Relaxed crystal structures

Cs3Ga2(AsO4)3 (Cmc21), relaxed in r2SCAN:
{"group": "Cmc2_1", "cell": {"a": 18.145, "b": 8.984, "c": 9.335}, "sites": [["Cs", "8b", 0.1115, 0.0529, 0.82], ["Cs", "4a", 0, 0.345, 0.5321], ["Ga", "8b", 0.1677, 0.3415, 0.1726], ["As", "8b", 0.2083, 0.335, 0.5065], ["As", "4a", 0, 0.2375, 0.1097], ["O", "8b", 0.2256, 0.3739, 0.3306], ["O", "8b", 0.1628, 0.5131, 0.0691], ["O", "8b", 0.2054, 0.1761, 0.0795], ["O", "8b", 0.1582, 0.1856, 0.5323], ["O", "8b", 0.0726, 0.294, 0.2203], ["O", "4a", 0, 0.3245, 0.9537], ["O", "4a", 0, 0.0531, 0.0992]]}

Cs3Ga2(AsO4)3 (Cm), relaxed in r2SCAN:
{"group": "Cm", "cell": {"a": 9.412, "b": 18.149, "c": 8.884, "beta": 90.79}, "sites": [["Cs", "4b", 0.45, 0.1246, 0.5], ["Cs", "4b", 0.4964, 0.1099, 1.0001], ["Cs", "2a", 0.112, 0, 0.246], ["Cs", "2a", 0.8396, 0, 0.7411], ["Ga", "4b", 0.8228, 0.1703, 0.3451], ["Ga", "4b", 0.1148, 0.1677, 0.8415], ["As", "4b", 0.1339, 0.2105, 0.1878], ["As", "4b", 0.8008, 0.2082, 0.6947], ["As", "2a", 0.7296, 0, 0.2782], ["As", "2a", 0.2174, 0, 0.7612], ["O", "4b", 0.7678, 0.2253, 0.5089], ["O", "4b", 0.0499, 0.2092, 0.0162], ["O", "4b", 0.2855, 0.2072, 0.7785], ["O", "4b", 0.0055, 0.1994, 0.3176], ["O", "4b", 0.6896, 0.1999, 0.2042], ["O", "4b", 0.976, 0.185, 0.6995], ["O", "4b", 0.2626, 0.1502, 0.2094], ["O", "4b", 0.6923, 0.1458, 0.761], ["O", "4b", 0.8028, 0.0721, 0.384], ["O", "4b", 0.1528, 0.0707, 0.8742], ["O", "2a", 0.791, 0, 0.1049], ["O", "2a", 0.5541, 0, 0.2952], ["O", "2a", 0.1433, 0, 0.5917], ["O", "2a", 0.3938, 0, 0.7641]]}

Cs2Ga2TaO5(AsO4) (P21/m), relaxed in r2SCAN:
{"group": "P2_1/m", "cell": {"a": 7.433, "b": 10.551, "c": 7.253, "beta": 120.07}, "sites": [["Cs", "4f", 0.668, 0.0576, 0.3217], ["Ta", "2a", 0, 0, 0], ["As", "2e", 0.2374, 0.25, 0.3787], ["Ga", "2e", 0.1459, 0.25, 0.7802], ["Ga", "2e", 0.6252, 0.25, 0.8687], ["O", "2e", 0.4251, 0.25, 0.943], ["O", "2e", 0.4927, 0.25, 0.5663], ["O", "2e", 0.0789, 0.25, 0.4821], ["O", "4f", 0.2095, 0.1167, 0.2397], ["O", "4f", 0.0259, 0.1031, 0.7906], ["O", "4f", 0.7686, 0.1036, 0.9639]]}

Cs2Ga2O(AsO4)2 (P-1), relaxed in r2SCAN:
{"group": "P-1", "cell": {"a": 5.032, "b": 7.367, "c": 8.225, "alpha": 95.51, "beta": 106.99, "gamma": 108.14}, "sites": [["Cs", "2i", 0.2122, 0.8028, 0.6554], ["Ga", "2i", 0.1719, 0.2391, 0.9759], ["As", "2i", 0.3733, 0.6494, 0.2295], ["O", "1a", 0, 0, 0], ["O", "2i", 0.033, 0.6691, 0.2016], ["O", "2i", 0.3066, 0.4047, 0.1913], ["O", "2i", 0.3978, 0.2384, 0.5739], ["O", "2i", 0.4808, 0.7473, 0.0685]]}

Rb2Ga2O(AsO4)2 (P-1), relaxed in r2SCAN:
{"group": "P-1", "cell": {"a": 4.965, "b": 7.322, "c": 7.82, "alpha": 96.46, "beta": 107.49, "gamma": 108.24}, "sites": [["Rb", "2i", 0.2057, 0.8108, 0.6583], ["Ga", "2i", 0.1783, 0.2409, 0.9783], ["As", "2i", 0.3769, 0.6585, 0.2417], ["O", "1a", 0, 0, 0], ["O", "2i", 0.0261, 0.6692, 0.2115], ["O", "2i", 0.3198, 0.4129, 0.2064], ["O", "2i", 0.3838, 0.2133, 0.5533], ["O", "2i", 0.4707, 0.7504, 0.0668]]}

Cs2Ga2O(AsO4)2 (P-1), relaxed in r2SCAN:
{"group": "P-1", "cell": {"a": 5.035, "b": 8.315, "c": 13.872, "alpha": 79.04, "beta": 88.23, "gamma": 72.9}, "sites": [["Cs", "2i", 0.0574, 0.3522, 0.1566], ["Cs", "2i", 0.4262, 0.6448, 0.3584], ["Ga", "2i", 0.2065, 0.9562, 0.6325], ["Ga", "2i", 0.3075, 0.0038, 0.8684], ["As", "2i", 0.1999, 0.2278, 0.4386], ["As", "2i", 0.3009, 0.7783, 0.0855], ["O", "2i", 0.0138, 0.4224, 0.39], ["O", "2i", 0.0502, 0.19, 0.9036], ["O", "2i", 0.1417, 0.0725, 0.3848], ["O", "2i", 0.1621, 0.1771, 0.5631], ["O", "2i", 0.2744, 0.9267, 0.76], ["O", "2i", 0.3609, 0.9397, 0.1337], ["O", "2i", 0.3637, 0.8051, 0.9632], ["O", "2i", 0.4533, 0.7918, 0.5744], ["O", "2i", 0.4668, 0.5851, 0.1437]]}

CsRbGa2TaO5(AsO4) (P21), relaxed in r2SCAN:
{"group": "P2_1", "cell": {"a": 7.348, "b": 10.55, "c": 7.172, "beta": 120.09}, "sites": [["Cs", "2a", 0.6685, 0.0576, 0.3247], ["Rb", "2a", 0.668, 0.4413, 0.3164], ["Ta", "2a", 0, 0, 0.001], ["As", "2a", 0.2417, 0.2515, 0.378], ["Ga", "2a", 0.1415, 0.2533, 0.7778], ["Ga", "2a", 0.6263, 0.2502, 0.8744], ["O", "2a", 0.4233, 0.2566, 0.9482], ["O", "2a", 0.4991, 0.2534, 0.5699], ["O", "2a", 0.0779, 0.2543, 0.4781], ["O", "2a", 0.2142, 0.116, 0.243], ["O", "2a", 0.2185, 0.3827, 0.2342], ["O", "2a", 0.0249, 0.1049, 0.7904], ["O", "2a", 0.0103, 0.399, 0.7759], ["O", "2a", 0.7628, 0.1007, 0.9646], ["O", "2a", 0.7753, 0.3946, 0.9798]]}

CsRbGa2TaO5(AsO4) (Pm), relaxed in r2SCAN:
{"group": "Pm", "cell": {"a": 7.257, "b": 10.567, "c": 7.231, "beta": 119.33}, "sites": [["Cs", "2c", 0.667, 0.1933, 0.328], ["Rb", "2c", 0.3474, 0.312, 0.6772], ["Ta", "2c", 0.9944, 0.2499, 0.9758], ["As", "1a", 0.2436, 0, 0.3764], ["Ga", "1a", 0.1529, 0, 0.7732], ["Ga", "1a", 0.6336, 0, 0.8779], ["O", "1a", 0.4297, 0, 0.9535], ["O", "1a", 0.501, 0, 0.5752], ["O", "1a", 0.0804, 0, 0.4819], ["O", "2c", 0.2165, 0.1354, 0.2434], ["O", "2c", 0.0248, 0.145, 0.7817], ["O", "2c", 0.7784, 0.1455, 0.9822], ["As", "1b", 0.8715, 0.5, 0.244], ["Ga", "1b", 0.3666, 0.5, 0.1479], ["Ga", "1b", 0.7498, 0.5, 0.6185], ["O", "1b", 0.4716, 0.5, 0.4305], ["O", "1b", 0.9336, 0.5, 0.5053], ["O", "1b", 0.6041, 0.5, 0.0875], ["O", "2c", 0.9812, 0.3658, 0.2187], ["O", "2c", 0.2387, 0.3524, 0.0263], ["O", "2c", 0.791, 0.3565, 0.7695]]}

CsRbGa2TaO5(AsO4) (P212121), relaxed in r2SCAN:
{"group": "P2_12_12_1", "cell": {"a": 10.466, "b": 13.646, "c": 7.588}, "sites": [["Cs", "4a", 0.2097, 0.6178, 0.1525], ["Rb", "4a", 0.4286, 0.0853, 0.705], ["Ta", "4a", 0.4464, 0.2183, 0.2787], ["As", "4a", 0.1751, 0.1744, -0.0038], ["Ga", "4a", 0.0339, 0.0403, 0.7207], ["Ga", "4a", 0.6332, 0.3424, 0.5901], ["O", "4a", 0.4233, 0.3576, 0.2383], ["O", "4a", 0.3288, 0.1957, 0.0497], ["O", "4a", 0.507, 0.0824, 0.2862], ["O", "4a", 0.5477, 0.2413, 0.4841], ["O", "4a", 0.6095, 0.2272, 0.1028], ["O", "4a", 0.2991, 0.1949, 0.4187], ["O", "4a", 0.0766, 0.0421, 0.4901], ["O", "4a", 0.0837, 0.1446, 0.1732], ["O", "4a", 0.1781, 0.077, 0.8577]]}
